Relaxed surfaces of Se10Bi15NdOSb (Pm)

Miller indices refer to the conventional cell with roughly a = 14.5 Å, b = 4.2 Å, c = 14.7 Å, beta = 107.8°. A slab's termination, or an adsorbate's site, needn't be the most stable one. Unless it was free, the lattice is the bulk crystal's, which may come from another functional.

A (001) slab (15 Bi, 1 Nd, 1 O, 1 Sb and 10 Se atoms), relaxed in RPBE with the first 12 atoms held:
28
Lattice="4.233 0 0 0 14.8744 0 0 0 27.9387" pbc="T T F"
Sb 0 5.274 12.545
Se 2.117 1.301 13.099
Se 0 12.212 13.106
O 2.117 8.975 14.063
Bi 2.117 3.977 14.186
Nd 0 8.006 14.567
Bi 2.117 11.171 14.711
Bi 0 0.157 14.766
Se 2.117 6.475 16.394
Se 0 2.412 16.545
Se 2.117 13.725 16.654
Se 0 10.052 16.773
Bi 0 7.268 7.982
Bi 2.117 3.407 8.159
Bi 2.117 10.98 8.176
Bi 0 14.619 8.201
Bi 2.117 5.959 9.825
Bi 0 9.619 9.908
Bi 0 2.239 10.025
Bi 2.117 13.402 10.044
Bi 0 5.124 18.411
Bi 2.117 1.337 18.478
Bi 2.117 8.754 18.567
Bi 0 12.557 18.742
Se 2.117 3.911 19.924
Se 0 0.13 20.146
Se 0 7.41 20.073
Se 2.117 11.205 20.191

A (001) slab with H added as an adsorbate (30 Bi, 1 H, 2 Nd, 2 O, 2 Sb and 20 Se atoms), relaxed in RPBE with the first 40 atoms held:
57
Lattice="8.466 0 0 0 14.8744 0 0 0 27.9387" pbc="T T F"
Se 0 0.13 6.542
Se 4.233 0.13 6.542
Se 2.117 11.205 6.497
Se 6.35 11.205 6.497
Se 0 7.41 6.616
Se 4.233 7.41 6.616
Se 2.117 3.911 6.765
Se 6.35 3.911 6.765
Bi 0 12.557 7.946
Bi 4.233 12.557 7.946
Bi 2.117 8.754 8.121
Bi 6.35 8.754 8.121
Bi 2.117 1.337 8.211
Bi 6.35 1.337 8.211
Bi 0 5.124 8.278
Bi 4.233 5.124 8.278
Se 0 10.052 9.916
Se 4.233 10.052 9.916
Se 2.117 13.725 10.035
Se 6.35 13.725 10.035
Se 0 2.412 10.144
Se 4.233 2.412 10.144
Se 2.117 6.475 10.294
Se 6.35 6.475 10.294
Bi 0 0.157 11.922
Bi 4.233 0.157 11.922
Bi 2.117 11.171 11.978
Bi 6.35 11.171 11.978
Nd 0 8.006 12.122
Nd 4.233 8.006 12.122
Bi 2.117 3.977 12.502
Bi 6.35 3.977 12.502
O 2.117 8.975 12.625
O 6.35 8.975 12.625
Se 2.117 1.301 13.59
Se 6.35 1.301 13.59
Se 0 12.212 13.582
Se 4.233 12.212 13.582
Sb 0 5.274 14.143
Sb 4.233 5.274 14.143
H 0 4.224 15.507
Bi 4.233 2.438 17.24
Bi 2.101 13.49 17.275
Bi 6.365 13.49 17.275
Bi 0 2.314 17.445
Bi 0 9.721 17.55
Bi 4.233 9.729 17.5
Bi 2.121 6.148 17.606
Bi 6.345 6.148 17.606
Bi 4.233 14.796 19.033
Bi 2.171 3.544 19.208
Bi 6.295 3.544 19.208
Bi 2.136 11.133 19.216
Bi 6.33 11.133 19.216
Bi 0 14.666 19.163
Bi 4.233 7.37 19.436
Bi 0 7.352 19.468

A (001) slab with H added as an adsorbate (30 Bi, 1 H, 2 Nd, 2 O, 2 Sb and 20 Se atoms), relaxed in RPBE with the first 40 atoms held:
57
Lattice="8.466 0 0 0 14.8744 0 0 0 27.9387" pbc="T T F"
Bi 0 7.268 6.732
Bi 4.233 7.268 6.732
Bi 2.117 3.407 6.909
Bi 6.35 3.407 6.909
Bi 2.117 10.98 6.926
Bi 6.35 10.98 6.926
Bi 0 14.619 6.951
Bi 4.233 14.619 6.951
Bi 2.117 5.959 8.575
Bi 6.35 5.959 8.575
Bi 0 9.619 8.658
Bi 4.233 9.619 8.658
Bi 0 2.239 8.775
Bi 4.233 2.239 8.775
Bi 2.117 13.402 8.794
Bi 6.35 13.402 8.794
Sb 0 5.274 11.295
Sb 4.233 5.274 11.295
Se 2.117 1.301 11.849
Se 6.35 1.301 11.849
Se 0 12.212 11.856
Se 4.233 12.212 11.856
O 2.117 8.975 12.813
O 6.35 8.975 12.813
Bi 2.117 3.977 12.936
Bi 6.35 3.977 12.936
Nd 0 8.006 13.317
Nd 4.233 8.006 13.317
Bi 0 0.157 13.516
Bi 4.233 0.157 13.516
Bi 2.117 11.171 13.461
Bi 6.35 11.171 13.461
Se 2.117 6.475 15.144
Se 6.35 6.475 15.144
Se 0 2.412 15.295
Se 4.233 2.412 15.295
Se 2.117 13.725 15.404
Se 6.35 13.725 15.404
Se 0 10.052 15.523
Se 4.233 10.052 15.523
Bi 6.199 1.482 17.019
Bi 8.459 5.144 17.119
Bi 2.118 1.35 17.221
Bi 4.205 5.195 17.161
Bi 2.124 8.721 17.291
Bi 6.345 8.727 17.294
Bi 4.262 12.574 17.413
Bi 0.04 12.408 17.468
Se 6.315 3.917 18.617
Se 2.109 3.915 18.653
Se 4.259 0.161 18.837
Se 4.226 7.425 18.845
Se 8.463 7.393 18.808
Se 2.134 11.17 18.913
Se 6.359 11.188 18.911
Se 0.209 14.853 19.178
H 1.49 14.393 19.771

A (001) slab with H added as an adsorbate (30 Bi, 1 H, 2 Nd, 2 O, 2 Sb and 20 Se atoms), relaxed in RPBE with the first 40 atoms held:
57
Lattice="8.466 0 0 0 14.8744 0 0 0 27.9387" pbc="T T F"
Se 0 0.13 6.542
Se 4.233 0.13 6.542
Se 2.117 11.205 6.497
Se 6.35 11.205 6.497
Se 0 7.41 6.616
Se 4.233 7.41 6.616
Se 2.117 3.911 6.765
Se 6.35 3.911 6.765
Bi 0 12.557 7.946
Bi 4.233 12.557 7.946
Bi 2.117 8.754 8.121
Bi 6.35 8.754 8.121
Bi 2.117 1.337 8.211
Bi 6.35 1.337 8.211
Bi 0 5.124 8.278
Bi 4.233 5.124 8.278
Se 0 10.052 9.916
Se 4.233 10.052 9.916
Se 2.117 13.725 10.035
Se 6.35 13.725 10.035
Se 0 2.412 10.144
Se 4.233 2.412 10.144
Se 2.117 6.475 10.294
Se 6.35 6.475 10.294
Bi 0 0.157 11.922
Bi 4.233 0.157 11.922
Bi 2.117 11.171 11.978
Bi 6.35 11.171 11.978
Nd 0 8.006 12.122
Nd 4.233 8.006 12.122
Bi 2.117 3.977 12.502
Bi 6.35 3.977 12.502
O 2.117 8.975 12.625
O 6.35 8.975 12.625
Se 2.117 1.301 13.59
Se 6.35 1.301 13.59
Se 0 12.212 13.582
Se 4.233 12.212 13.582
Sb 0 5.274 14.143
Sb 4.233 5.274 14.143
Bi 0 3.363 16.436
Bi 4.233 3.19 16.796
Bi 2.144 7.3 16.785
Bi 6.322 7.3 16.785
Bi 0 11.029 17.528
Bi 4.233 11.01 17.451
Bi 2.041 14.671 17.932
Bi 6.425 14.671 17.932
Bi 2.043 4.69 18.334
Bi 6.423 4.69 18.334
Bi 0 8.245 18.788
Bi 4.233 8.277 18.815
H 0 2.446 19.346
Bi 4.233 1.31 19.415
Bi 2.164 12.014 19.466
Bi 6.302 12.014 19.466
Bi 0 0.732 20.018

A (001) slab with OH added as an adsorbate (30 Bi, 1 H, 2 Nd, 3 O, 2 Sb and 20 Se atoms), relaxed in RPBE with the first 40 atoms held:
58
Lattice="8.466 0 0 0 14.8744 0 0 0 27.9387" pbc="T T F"
Se 0 0.13 6.542
Se 4.233 0.13 6.542
Se 2.117 11.205 6.497
Se 6.35 11.205 6.497
Se 0 7.41 6.616
Se 4.233 7.41 6.616
Se 2.117 3.911 6.765
Se 6.35 3.911 6.765
Bi 0 12.557 7.946
Bi 4.233 12.557 7.946
Bi 2.117 8.754 8.121
Bi 6.35 8.754 8.121
Bi 2.117 1.337 8.211
Bi 6.35 1.337 8.211
Bi 0 5.124 8.278
Bi 4.233 5.124 8.278
Se 0 10.052 9.916
Se 4.233 10.052 9.916
Se 2.117 13.725 10.035
Se 6.35 13.725 10.035
Se 0 2.412 10.144
Se 4.233 2.412 10.144
Se 2.117 6.475 10.294
Se 6.35 6.475 10.294
Bi 0 0.157 11.922
Bi 4.233 0.157 11.922
Bi 2.117 11.171 11.978
Bi 6.35 11.171 11.978
Nd 0 8.006 12.122
Nd 4.233 8.006 12.122
Bi 2.117 3.977 12.502
Bi 6.35 3.977 12.502
O 2.117 8.975 12.625
O 6.35 8.975 12.625
Se 2.117 1.301 13.59
Se 6.35 1.301 13.59
Se 0 12.212 13.582
Se 4.233 12.212 13.582
Sb 0 5.274 14.143
Sb 4.233 5.274 14.143
Bi 0.005 3.454 16.509
Bi 2.165 7.406 16.727
Bi 6.32 7.409 16.722
Bi 4.24 3.316 16.881
Bi 0.011 11.18 17.43
Bi 4.244 11.207 17.38
Bi 2.026 0.01 18.045
Bi 6.468 0.012 18.048
Bi 2.035 4.855 18.371
Bi 6.443 4.859 18.37
Bi 0.008 8.402 18.695
Bi 4.244 8.469 18.734
Bi 2.145 12.127 19.417
Bi 6.344 12.129 19.416
Bi 4.246 1.484 19.533
O 0.009 2.744 20.21
Bi 0.015 0.554 20.289
H 0.033 3.054 21.132

A (001) slab (30 Bi, 2 Nd, 2 O, 2 Sb and 20 Se atoms), relaxed in RPBE with the first 40 atoms held:
56
Lattice="8.466 0 0 0 14.8744 0 0 0 27.9387" pbc="T T F"
Se 0 0.13 6.542
Se 4.233 0.13 6.542
Se 2.117 11.205 6.497
Se 6.35 11.205 6.497
Se 0 7.41 6.616
Se 4.233 7.41 6.616
Se 2.117 3.911 6.765
Se 6.35 3.911 6.765
Bi 0 12.557 7.946
Bi 4.233 12.557 7.946
Bi 2.117 8.754 8.121
Bi 6.35 8.754 8.121
Bi 2.117 1.337 8.211
Bi 6.35 1.337 8.211
Bi 0 5.124 8.278
Bi 4.233 5.124 8.278
Se 0 10.052 9.916
Se 4.233 10.052 9.916
Se 2.117 13.725 10.035
Se 6.35 13.725 10.035
Se 0 2.412 10.144
Se 4.233 2.412 10.144
Se 2.117 6.475 10.294
Se 6.35 6.475 10.294
Bi 0 0.157 11.922
Bi 4.233 0.157 11.922
Bi 2.117 11.171 11.978
Bi 6.35 11.171 11.978
Nd 0 8.006 12.122
Nd 4.233 8.006 12.122
Bi 2.117 3.977 12.502
Bi 6.35 3.977 12.502
O 2.117 8.975 12.625
O 6.35 8.975 12.625
Se 2.117 1.301 13.59
Se 6.35 1.301 13.59
Se 0 12.212 13.582
Se 4.233 12.212 13.582
Sb 0 5.274 14.143
Sb 4.233 5.274 14.143
Bi 6.354 13.552 16.447
Bi 2.121 13.549 16.451
Bi 0.001 2.456 16.555
Bi 4.233 2.457 16.558
Bi 8.464 9.748 16.719
Bi 4.234 9.752 16.718
Bi 2.117 6.14 16.924
Bi 6.347 6.139 16.925
Bi 0.002 14.743 18.31
Bi 4.237 14.746 18.309
Bi 2.116 11.176 18.402
Bi 6.351 11.181 18.402
Bi 2.116 3.521 18.491
Bi 6.352 3.52 18.491
Bi 0.001 7.469 18.742
Bi 4.233 7.472 18.742
